Relaxed structures from a DFT study of these cases:
- Al on In's site with added H near the interface of amorphous HfO2 on amorphous In3GaZn2O8
- Al on In's site near the interface of amorphous HfO2 on amorphous In3GaZn2O8

They can include metastable forms and reference structures, such as a clean host or a free molecule. Learned potentials proposed many of the starting structures, and made any amorphous part.

A periodic cell (AlGa10HHf40In29O160Zn20, charge +1), relaxed in HSE06:
261
Lattice="11 0 0 0 11 0 0 0 26.6804" pbc="T T T"
In 1.718 9.256 0.25
O 4.342 5.804 0.332
O 5.021 0.052 0.544
O 3.476 8.308 0.732
Ga 0.844 4.08 0.759
O 10.525 5.407 0.931
In 9.654 1.833 0.952
Zn 5.029 1.903 1.116
O 0.414 7.802 1.126
O 7.043 5.339 1.424
Zn 6.912 7.426 1.422
O 7.428 9.671 1.459
O 8.868 7.368 1.597
In 9.607 9.415 1.782
In 1.913 0.96 1.932
O 0.604 2.602 1.928
O 0.695 10.239 1.887
O 1.951 5.067 1.985
In 4.844 9.54 1.966
In 3.665 6.548 2.111
Zn 7.206 0.453 2.202
Zn 5.916 4.146 2.371
In 8.9 5.271 2.35
Ga 0.736 6.462 2.395
O 9.23 0.426 2.474
O 3.555 2.171 2.475
O 6.447 2.31 2.494
O 9.18 3.222 2.81
O 5.383 7.649 2.769
O 3.103 10.425 2.959
Zn 3.031 3.848 3.307
O 2.115 7.367 3.28
O 4.625 5.05 3.433
O 5.776 10.745 3.526
O 10.505 5.967 3.66
In 1.496 9.259 3.655
Zn 4.205 0.857 3.877
O 10.255 9.128 3.891
Zn 7.732 2.446 3.963
In 0.016 3.393 4.019
O 0.665 1.32 4.334
O 7.909 5.629 4.258
In 9.943 0.162 4.5
In 5.804 6.554 4.638
In 9.231 7.399 4.636
O 1.866 4.026 4.814
O 8.013 0.699 4.948
O 7.28 8.104 4.874
In 6.656 9.963 5.273
O 3.478 1.337 5.555
O 7.084 3.1 5.709
O 9.851 3.723 5.688
O 3.849 6.891 5.661
O 1.822 9.274 5.733
Ga 8.119 4.65 5.865
In 1.531 1.112 6.267
In 2.608 5.268 6.286
Ga 3.391 8.521 6.313
O 4.752 9.757 6.268
O 6.32 5.504 6.362
O 10.64 0.026 6.528
O 9.916 7.856 6.531
Zn 5.52 3.615 6.926
Zn 0.255 9.167 6.936
Ga 4.274 0.427 6.961
In 7.635 1.426 6.955
O 7.42 10.368 7.187
O 5.578 1.604 7.452
O 8.789 5.278 7.499
O 3.873 4.342 7.589
In 10.584 3.954 7.712
O 1.1 5.481 7.66
O 2.742 0.221 7.936
O 0.868 2.222 7.943
Ga 9.157 7.016 7.933
O 9.084 2.294 8.092
Zn 6.426 6.04 8.175
O 3.078 8.062 8.182
H 3.887 7.616 8.492
In 10.335 0.563 8.579
O 7.562 7.567 8.735
O 0.534 9.704 8.82
O 6.33 4.133 8.915
In 7.062 9.699 9.084
Zn 1.414 6.608 9.217
O 10.381 6.978 9.301
Zn 2.141 1.885 9.392
Zn 5.449 1.306 9.482
In 4.325 4.449 9.637
In 2.62 9.742 9.568
O 5.019 10.376 9.563
O 9.085 10.038 9.712
O 7.321 1.204 9.753
In 8.037 3.33 9.77
O 10.037 4.211 9.815
O 5.233 6.615 9.75
O 3.988 2.428 9.898
Ga 10.492 8.79 10.256
O 10.476 1.179 10.533
O 2.884 5.875 10.476
O 1.257 8.037 10.675
O 2.35 0.372 10.81
Ga 9.785 5.878 10.801
In 7.072 7.096 10.947
Al 4.095 7.093 11.038
O 1.679 2.992 11.145
O 6.703 9.089 11.148
O 7.984 5.277 11.174
In 8.578 0.568 11.285
O 9.177 7.656 11.329
O 3.715 8.78 11.273
Ga 5.144 10.036 11.516
In 10.647 3.017 11.621
O 8.537 2.7 11.772
Zn 0.77 0.338 11.912
In 3.565 1.877 11.949
O 4.073 4.011 12.09
O 10.905 5.231 12.149
O 10.793 9.657 12.095
O 5.402 0.822 12.188
In 2.071 4.766 12.161
O 5.202 6.717 12.426
In 1.276 8.229 12.771
Zn 8.091 4.211 12.923
O 8.066 10.677 13.047
In 9.092 8.77 13.105
O 10.792 1.484 13.164
Ga 4.979 5.061 13.258
O 2.262 6.45 13.419
O 2.587 0.971 13.565
O 5.126 9.796 13.566
O 6.42 4.122 13.786
O 1.199 3.849 13.935
O 10.629 7.499 13.902
Zn 5.798 8.004 13.946
O 7.646 7.631 13.985
Hf 6.315 0.37 14.202
O 9.264 4.595 14.402
Hf 0.055 5.593 14.388
Zn 3.342 10.336 14.363
O 2.227 8.739 14.613
Zn 9.735 0.707 14.714
Hf 1.154 1.976 14.718
O 4.319 5.292 14.973
O 5.223 1.921 15.063
O 8.011 0.432 15.407
Hf 3.081 6.959 15.371
O 0.447 10.92 15.382
Zn 8.289 6.718 15.528
O 4.861 7.944 15.646
O 10.41 2.4 15.691
Hf 5.839 3.893 15.765
O 1.503 5.803 15.927
O 5.741 10.699 16.093
O 2.454 2.384 16.225
O 10.019 5.967 16.246
O 3.056 10.735 16.293
O 7.499 2.817 16.377
Hf 9.269 3.888 16.425
O 6.966 5.447 16.366
Hf 1.329 9.73 16.696
Hf 4.313 1.219 16.818
O 7.633 7.941 17.025
O 2.434 7.839 17.247
Hf 5.787 8.914 17.174
Hf 7.793 0.95 17.334
O 4.675 3.385 17.315
O 10.767 8.296 17.392
O 0.108 4.103 17.614
Hf 0.621 6.426 17.678
O 9.464 10.699 17.674
Hf 1.989 3.325 17.908
O 8.629 4.662 18.212
O 5.928 1.263 18.283
O 9.223 2.08 18.282
Hf 7.079 6.018 18.335
Hf 9.012 8.822 18.338
O 5.289 7.379 18.409
O 4.483 9.881 18.511
O 7.195 10.03 18.479
O 1.265 10.675 18.482
O 3.352 1.899 18.664
O 2.168 5.171 18.737
O 0.888 2.137 19.133
Hf 10.469 0.57 19.248
O 5.973 4.803 19.306
Hf 5.231 2.993 19.432
Hf 10.035 3.683 19.448
Hf 3.623 8.146 19.406
O 10.676 5.882 19.52
O 8.333 7.197 19.487
O 1.505 7.721 19.749
O 10.003 9.493 19.999
Hf 5.877 10.688 20.008
Hf 2.487 0.687 20.081
O 6.817 2.434 20.496
O 4.508 1.032 20.708
O 9.823 1.951 20.724
O 8.699 4.516 20.738
Hf 1.526 5.783 20.65
O 3.626 6.56 20.667
O 2.709 9.723 20.74
O 5.055 9.022 20.895
O 0.633 0.194 21.008
O 0.477 4 21.043
Hf 9.294 6.356 21.139
O 4.316 3.689 21.155
Hf 0.702 9.082 21.187
O 7.311 10.624 21.353
O 2.304 1.933 21.712
O 0.104 6.991 21.885
Hf 7.471 3.482 21.987
Hf 0.323 2.156 22.08
O 8.036 7.622 22.095
Hf 4.395 5.493 22.238
O 6.414 5.214 22.394
O 2.258 5.637 22.547
Hf 3.896 9.148 22.596
Hf 4.153 2.15 22.651
Hf 8.21 9.535 22.652
O 1.959 8.57 22.821
O 10.223 9.414 22.794
O 4.218 0.04 23.12
O 8.867 5.386 23.086
O 6.192 2.358 23.263
O 8.88 2.633 23.282
O 4.791 7.387 23.276
O 4.04 4.05 23.644
O 0.605 0.686 23.722
O 0.42 3.255 23.821
Hf 7.272 6.595 23.799
Hf 1.351 6.875 23.824
O 8.614 10.923 24.25
O 7.29 8.655 24.259
Hf 9.718 4.223 24.548
O 3.21 1.827 24.559
Hf 7.537 1.714 24.68
Hf 10.516 10.261 24.68
O 10.938 5.921 24.917
O 3.732 9.217 24.855
O 6.138 0.205 24.958
O 5.758 5.82 24.999
O 2.812 6.32 25.052
O 0.591 8.518 25.24
Hf 4.13 0.129 25.268
Hf 1.173 1.915 25.259
O 8.045 3.515 25.496
O 8.418 6.265 25.495
Hf 3.853 4.363 25.609
Hf 4.493 7.412 25.589
Hf 7.311 9.893 26.059
O 10.847 0.587 26.186
O 10.603 3.142 26.217
O 9.309 9.158 26.217
O 2.173 3.52 26.285
Zn 6.78 4.721 26.297
O 5.266 3.23 26.442
Hf 10.038 7.12 26.366
O 2.378 0.313 26.513
O 6.048 8.321 26.548
O 7.955 0.971 26.645

A periodic cell (AlGa10HHf40In29O160Zn20, charge +1), relaxed in HSE06:
261
Lattice="11 0 0 0 11 0 0 0 26.6804" pbc="T T T"
O 4.334 5.804 0.332
In 1.709 9.26 0.259
O 5.025 0.054 0.536
O 3.47 8.31 0.723
Ga 0.834 4.087 0.756
In 9.648 1.834 0.948
O 10.512 5.409 0.923
Zn 5.039 1.906 1.117
O 0.399 7.806 1.12
O 7.035 5.331 1.426
Zn 6.899 7.417 1.422
O 7.42 9.685 1.466
O 8.854 7.371 1.581
In 9.606 9.414 1.784
In 1.908 0.966 1.929
O 0.599 2.605 1.919
O 0.695 10.239 1.895
O 1.939 5.078 1.978
In 4.844 9.544 1.961
In 3.656 6.553 2.111
Zn 7.207 0.446 2.26
Zn 5.915 4.155 2.407
In 8.895 5.283 2.355
Ga 0.727 6.474 2.398
O 9.231 0.428 2.467
O 3.554 2.18 2.47
O 6.445 2.314 2.497
O 9.183 3.233 2.801
O 5.376 7.654 2.764
O 3.107 10.437 2.936
Zn 3.021 3.855 3.299
O 2.107 7.38 3.27
O 4.611 5.064 3.445
O 5.76 10.741 3.545
O 10.493 5.986 3.659
In 1.514 9.274 3.676
Zn 4.192 0.864 3.875
O 10.243 9.126 3.886
Zn 7.744 2.476 3.957
In 0.014 3.39 4.023
O 0.659 1.317 4.324
O 7.897 5.648 4.258
In 9.933 0.157 4.498
In 9.216 7.413 4.647
In 5.762 6.591 4.661
O 1.859 4.034 4.802
O 8 0.718 4.918
O 7.262 8.116 4.89
In 6.619 9.967 5.296
O 3.48 1.314 5.564
O 7.068 3.13 5.697
O 9.827 3.724 5.678
O 3.816 6.923 5.671
O 1.835 9.366 5.732
Ga 8.108 4.679 5.869
In 1.53 1.06 6.251
In 2.609 5.285 6.276
O 6.318 5.538 6.37
O 4.75 9.72 6.358
O 10.621 0.022 6.518
O 9.913 7.866 6.54
Ga 3.334 8.497 6.484
In 7.645 1.456 6.914
Zn 5.523 3.623 6.925
Zn 0.28 9.161 6.943
Ga 4.274 0.411 6.975
O 7.483 10.392 7.162
O 5.592 1.589 7.445
O 8.788 5.285 7.51
O 3.868 4.327 7.573
O 1.079 5.459 7.624
In 10.598 3.949 7.692
O 0.865 2.198 7.928
Ga 9.165 7.019 7.943
O 2.745 0.239 7.971
O 9.084 2.305 8.078
Zn 6.381 6.089 8.17
O 2.764 8.079 8.189
In 10.325 0.599 8.56
O 7.571 7.596 8.77
O 0.407 9.746 8.844
O 6.336 4.136 8.894
In 7.077 9.706 9.03
Zn 1.508 6.734 9.059
Zn 2.184 1.829 9.344
O 10.387 6.995 9.312
Zn 5.495 1.337 9.471
In 2.507 9.665 9.522
In 4.33 4.45 9.612
O 5.145 10.379 9.578
O 7.352 1.282 9.798
In 8.051 3.359 9.769
O 10.067 4.195 9.811
O 5.346 6.56 9.83
O 9.002 10.038 9.812
O 4.005 2.422 9.886
Ga 10.449 8.795 10.285
O 2.906 5.897 10.44
O 10.527 1.17 10.529
O 1.213 8.067 10.703
O 2.402 0.309 10.809
Ga 9.839 5.868 10.78
In 7.104 7.032 10.973
Al 4.123 7.101 10.98
O 1.71 2.981 11.136
O 8.046 5.238 11.18
In 8.639 0.623 11.3
O 3.698 8.77 11.251
O 6.614 9.055 11.301
O 9.155 7.646 11.371
Ga 4.996 10.098 11.491
In 10.686 3.014 11.616
O 8.587 2.7 11.803
Zn 0.812 0.322 11.914
In 3.547 1.914 11.931
H 7.21 9.577 11.951
O 4.079 4.029 12.078
In 2.083 4.8 12.105
O 5.361 0.829 12.19
O 10.933 5.233 12.15
O 10.783 9.669 12.155
O 5.2 6.738 12.435
In 1.323 8.229 12.77
Zn 8.117 4.2 12.94
O 7.899 10.487 12.866
O 10.805 1.465 13.168
Ga 4.982 5.076 13.248
In 9.19 8.715 13.193
O 2.269 6.432 13.436
O 2.592 0.969 13.546
O 5.096 9.807 13.581
O 6.425 4.124 13.763
O 1.238 3.84 13.906
O 10.699 7.478 13.941
Zn 5.795 8.011 13.942
O 7.658 7.636 14
Hf 6.285 0.373 14.186
O 9.289 4.586 14.409
Hf 0.096 5.562 14.399
Zn 3.326 10.345 14.374
O 2.247 8.73 14.619
Hf 1.199 1.989 14.703
Zn 9.813 0.728 14.78
O 5.202 1.911 15.047
O 4.339 5.288 14.974
O 8.045 0.42 15.277
Hf 3.094 6.946 15.377
O 0.498 10.917 15.389
Zn 8.294 6.693 15.535
O 4.871 7.947 15.647
O 10.462 2.413 15.7
Hf 5.847 3.883 15.744
O 1.528 5.771 15.946
O 5.822 10.73 16.12
O 2.478 2.388 16.224
O 7.513 2.781 16.321
O 10.033 5.953 16.251
O 3.094 10.725 16.302
Hf 9.272 3.874 16.429
O 6.978 5.424 16.363
Hf 1.356 9.714 16.707
Hf 4.329 1.224 16.834
O 7.634 7.927 17.019
O 2.446 7.831 17.246
Hf 5.791 8.907 17.18
Hf 7.781 0.909 17.267
O 4.717 3.372 17.311
O 10.779 8.289 17.384
O 0.098 4.095 17.625
O 9.458 10.684 17.622
Hf 0.624 6.417 17.686
Hf 1.974 3.319 17.908
O 8.617 4.641 18.206
O 5.95 1.259 18.286
O 9.201 2.056 18.253
Hf 7.075 6.01 18.337
Hf 9.016 8.809 18.326
O 5.296 7.375 18.41
O 4.492 9.879 18.507
O 7.204 10.017 18.476
O 1.267 10.667 18.475
O 3.355 1.906 18.663
O 2.167 5.156 18.741
O 0.88 2.12 19.119
Hf 10.457 0.56 19.227
O 5.969 4.808 19.319
Hf 5.239 2.993 19.439
Hf 10.018 3.668 19.447
Hf 3.627 8.145 19.417
O 10.671 5.877 19.515
O 8.334 7.189 19.479
O 1.505 7.715 19.743
O 10.002 9.499 19.975
Hf 5.883 10.691 20.006
Hf 2.483 0.688 20.079
O 6.816 2.438 20.505
O 4.507 1.03 20.701
O 9.816 1.938 20.704
O 8.69 4.513 20.73
Hf 1.519 5.776 20.653
O 3.622 6.555 20.664
O 2.705 9.723 20.733
O 5.051 9.024 20.893
O 0.625 0.19 20.994
O 0.465 3.99 21.034
Hf 9.288 6.351 21.142
O 4.31 3.688 21.154
Hf 0.698 9.081 21.183
O 7.312 10.622 21.351
O 2.294 1.93 21.706
O 0.099 6.99 21.877
Hf 7.465 3.489 21.996
Hf 0.31 2.146 22.077
O 8.033 7.62 22.091
Hf 4.389 5.493 22.242
O 6.406 5.218 22.396
O 2.249 5.637 22.545
Hf 3.893 9.15 22.599
Hf 4.147 2.151 22.651
Hf 8.204 9.534 22.656
O 1.955 8.571 22.813
O 10.219 9.412 22.784
O 4.212 0.044 23.115
O 8.859 5.38 23.077
O 6.185 2.36 23.259
O 8.882 2.629 23.271
O 4.785 7.386 23.271
O 4.033 4.051 23.644
O 0.599 0.685 23.715
O 0.416 3.253 23.812
Hf 7.264 6.598 23.802
Hf 1.346 6.879 23.827
O 8.614 10.923 24.24
O 7.282 8.656 24.259
Hf 9.715 4.223 24.544
O 3.202 1.827 24.554
Hf 7.535 1.711 24.674
Hf 10.512 10.26 24.678
O 3.736 9.22 24.846
O 6.136 0.205 24.949
O 10.931 5.922 24.91
O 5.752 5.822 25.002
O 2.808 6.324 25.048
O 0.588 8.52 25.237
Hf 4.127 0.132 25.267
Hf 1.169 1.916 25.255
O 8.034 3.52 25.477
O 8.413 6.264 25.486
Hf 3.847 4.364 25.611
Hf 4.488 7.415 25.593
Hf 7.304 9.903 26.069
O 10.846 0.585 26.181
O 10.595 3.142 26.209
O 9.302 9.163 26.214
O 2.163 3.524 26.28
Zn 6.768 4.71 26.301
O 5.259 3.223 26.427
Hf 10.027 7.122 26.363
O 2.375 0.314 26.508
O 7.957 0.977 26.628
O 6.043 8.325 26.552

A periodic cell (Ga10Hf40In30O160Zn20), relaxed in r2SCAN:
260
Lattice="11 0 0 0 11 0 0 0 26.6804" pbc="T T T"
O 4.319 5.7 0.323
In 1.712 9.231 0.275
O 5.053 10.974 0.489
Ga 0.809 4.068 0.729
O 3.465 8.227 0.713
In 9.594 1.819 0.944
O 10.472 5.364 0.883
Zn 5.048 1.851 1.054
O 0.41 7.736 1.105
O 6.962 5.279 1.423
Zn 6.889 7.372 1.408
O 8.84 7.324 1.537
O 7.399 9.632 1.46
In 9.594 9.367 1.802
O 0.533 2.596 1.876
O 0.68 10.169 1.898
In 1.816 0.933 2.042
O 1.912 5.018 1.988
In 4.837 9.488 1.955
In 3.644 6.472 2.111
Zn 7.213 0.39 2.284
In 8.853 5.268 2.322
O 3.528 2.142 2.351
Ga 0.722 6.437 2.409
O 9.216 0.386 2.471
O 6.365 2.241 2.507
Zn 5.902 4.102 2.492
O 9.087 3.193 2.716
O 5.378 7.588 2.738
O 3.114 10.39 2.929
Zn 2.995 3.752 3.282
O 2.108 7.303 3.313
O 4.551 4.999 3.488
O 5.781 10.677 3.522
Zn 4.278 0.879 3.748
O 10.499 5.877 3.661
In 1.536 9.224 3.737
Zn 7.727 2.42 3.938
In 10.926 3.404 3.931
O 10.259 9.062 3.892
O 0.671 1.274 4.189
O 7.87 5.652 4.207
In 9.949 0.105 4.528
In 5.774 6.609 4.644
In 9.259 7.37 4.727
O 1.819 3.798 4.814
O 8.011 0.707 4.939
O 7.294 8.101 4.923
In 6.644 9.961 5.317
O 3.525 1.412 5.385
O 7.017 3.125 5.623
O 9.745 3.684 5.615
O 3.861 6.934 5.693
Ga 8.06 4.675 5.817
O 1.859 9.243 5.79
In 1.554 1.437 6.13
In 2.578 5.29 6.068
O 6.301 5.515 6.335
O 4.745 9.743 6.375
O 10.736 0.13 6.53
Ga 3.375 8.478 6.549
O 9.941 8.024 6.601
Ga 4.248 0.484 6.802
Zn 5.442 3.646 6.782
In 7.604 1.493 6.934
Zn 0.358 9.281 7.014
O 7.444 10.418 7.198
O 0.936 5.591 7.286
O 5.532 1.656 7.365
O 3.734 4.245 7.415
O 8.809 5.403 7.422
In 10.516 4.041 7.627
O 2.709 0.474 7.798
O 0.822 2.38 7.907
Ga 9.218 7.107 7.968
O 9.043 2.41 8.075
Zn 6.454 6.096 8.126
O 2.833 8.169 8.34
In 10.32 0.701 8.523
Zn 1.465 6.745 8.702
O 6.296 4.168 8.766
O 7.587 7.579 8.768
In 6.922 9.665 9.02
O 0.501 9.78 8.99
Zn 5.362 1.475 9.345
Zn 2.103 2.136 9.323
In 4.255 4.592 9.418
O 10.549 7.143 9.377
In 2.716 10.054 9.372
O 4.969 10.536 9.521
O 7.21 1.398 9.714
O 5.234 6.505 9.74
O 8.915 10.149 9.671
In 7.968 3.446 9.754
O 9.996 4.334 9.806
O 3.945 2.602 9.898
O 2.539 5.817 10.136
Ga 10.241 8.933 10.185
O 10.332 1.253 10.51
O 2.278 0.629 10.676
Ga 9.75 5.96 10.802
In 3.732 7.373 10.934
In 6.896 7.057 11.004
O 6.51 9.089 11.112
In 8.397 0.656 11.219
O 1.541 3.043 11.162
O 7.95 5.299 11.213
O 9.043 7.716 11.261
O 3.424 9.328 11.337
Ga 5.074 10.218 11.496
In 10.526 3.06 11.634
Zn 0.698 0.409 11.697
O 8.458 2.744 11.824
In 3.517 1.992 11.925
O 10.784 9.636 11.913
In 1.912 4.901 11.954
O 5.391 0.936 12.238
O 3.879 4.146 12.152
O 10.807 5.34 12.211
O 5.148 6.8 12.518
O 2.059 7.396 12.487
Zn 8.029 4.275 12.952
In 8.901 8.777 13.047
O 7.982 10.683 12.981
O 10.843 1.419 13.169
Ga 4.888 5.126 13.277
In 0.944 8.957 13.496
O 2.601 1.003 13.589
O 2.145 6.399 13.585
O 5.138 9.856 13.628
O 6.34 4.156 13.775
O 1.171 3.968 13.916
O 7.568 7.538 13.966
O 10.454 7.595 14.016
Zn 5.741 8.039 13.961
Hf 6.328 0.41 14.206
O 9.284 4.51 14.415
Hf 10.995 5.682 14.402
Zn 3.423 10.427 14.42
Hf 1.205 2.16 14.605
Zn 9.84 0.582 14.726
O 2.431 8.708 14.894
O 4.286 5.283 15.047
O 5.2 1.929 15.079
O 0.346 10.321 15.143
O 8.069 0.382 15.373
Zn 8.249 6.711 15.539
Hf 3.169 6.94 15.573
O 10.504 2.241 15.714
O 4.94 7.941 15.722
Hf 5.831 3.888 15.761
O 1.47 5.862 15.949
O 5.791 10.735 16.145
O 2.446 2.434 16.196
O 7.512 2.78 16.322
O 9.967 5.926 16.269
O 2.998 10.814 16.323
Hf 9.305 3.791 16.411
O 6.918 5.456 16.377
Hf 4.334 1.224 16.848
Hf 1.391 9.615 16.777
O 7.665 7.946 17.023
Hf 5.832 8.928 17.229
Hf 7.796 0.894 17.302
O 4.672 3.385 17.334
O 2.536 7.849 17.402
O 10.811 8.23 17.441
O 0.107 4.065 17.598
O 9.508 10.662 17.63
Hf 0.557 6.331 17.721
Hf 1.999 3.288 17.918
O 9.217 2.046 18.248
O 8.618 4.602 18.168
O 5.947 1.264 18.294
Hf 7.088 5.992 18.345
Hf 9.04 8.794 18.34
O 5.326 7.381 18.449
O 4.496 9.896 18.524
O 7.238 10.034 18.512
O 1.268 10.637 18.496
O 3.347 1.867 18.667
O 2.15 5.149 18.729
O 0.875 2.099 19.122
Hf 10.461 0.537 19.25
O 5.977 4.798 19.333
Hf 5.235 2.986 19.447
Hf 3.619 8.14 19.423
Hf 10.012 3.643 19.451
O 10.647 5.822 19.53
O 8.354 7.169 19.478
O 1.478 7.692 19.793
O 9.99 9.485 20.005
Hf 5.896 10.707 20.041
Hf 2.486 0.662 20.102
O 6.817 2.409 20.498
O 4.504 1.028 20.718
O 9.798 1.917 20.71
O 8.662 4.488 20.7
Hf 1.515 5.753 20.67
O 3.625 6.538 20.651
O 2.711 9.699 20.742
O 5.079 9.035 20.916
O 0.623 0.164 21.015
O 0.456 3.963 21.043
O 4.273 3.675 21.129
Hf 9.272 6.319 21.169
Hf 0.691 9.055 21.213
O 7.331 10.647 21.376
O 2.279 1.914 21.713
O 0.082 6.948 21.895
Hf 7.476 3.457 22.001
Hf 0.291 2.118 22.102
O 8.009 7.596 22.082
Hf 4.392 5.476 22.228
O 6.4 5.177 22.381
O 2.25 5.62 22.543
Hf 3.898 9.119 22.612
Hf 4.132 2.136 22.655
Hf 8.199 9.51 22.663
O 1.956 8.542 22.822
O 10.213 9.37 22.797
O 4.169 0.022 23.106
O 8.839 5.336 23.062
O 6.171 2.337 23.235
O 8.892 2.587 23.264
O 4.801 7.344 23.264
O 4.019 4.032 23.615
O 0.588 0.652 23.725
O 0.43 3.232 23.808
Hf 7.238 6.571 23.808
Hf 1.335 6.85 23.843
O 7.259 8.633 24.25
O 8.606 10.905 24.237
Hf 9.715 4.182 24.542
O 3.201 1.827 24.555
Hf 7.505 1.679 24.675
Hf 10.491 10.225 24.703
O 3.748 9.173 24.843
O 6.116 0.165 24.898
O 10.916 5.882 24.895
O 5.739 5.763 24.994
O 2.791 6.278 25.044
O 0.574 8.478 25.234
Hf 4.105 0.101 25.26
Hf 1.159 1.863 25.282
O 8.02 3.495 25.466
O 8.394 6.244 25.468
Hf 3.845 4.276 25.591
Hf 4.472 7.351 25.6
Hf 7.261 9.874 26.072
O 10.819 0.541 26.201
O 10.574 3.093 26.171
O 9.27 9.13 26.199
O 5.289 3.098 26.302
O 2.143 3.497 26.268
Zn 6.735 4.648 26.31
Hf 10.015 7.096 26.348
O 2.36 0.281 26.48
O 6.039 8.255 26.53
O 7.905 0.944 26.622
